Relaxed point defects in VReSi4 (Cmmm)

Each is one defect in a periodic cell, named by the atoms that it adds and removes. Nearby atoms may have rearranged, and its site needn't be the most stable one. Unless it was free, the lattice is the bulk crystal's, which may come from another functional.

One interstitial H atom (HRe3Si12V3), relaxed in r2SCAN with the lattice free:
19
Lattice="-4.4771 0.0138 4.4882 -13.4365 0.0205 -0.0051 20.1605 -3.8656 0.0016" pbc="T T T"
Si 4.498 -2.576 0.013
H -0.518 -1.308 0.788
Re 4.499 -3.837 2.234
Si 2.265 -2.605 2.196
Si 6.752 -2.614 2.229
Si 11.238 -2.61 2.219
Si -8.929 -1.229 2.216
Si -4.451 -1.239 2.21
Re -11.174 -0.001 2.198
Re -6.689 0.006 2.225
Si 0.065 -1.251 2.381
Si 9.035 -2.652 4.395
Si -6.776 -1.281 4.431
V 6.759 -3.837 4.481
Si 4.494 -2.559 4.465
Si -2.206 -1.293 4.456
Si 2.273 -1.314 4.474
V -8.936 0.011 4.46
V -4.444 0.004 4.457
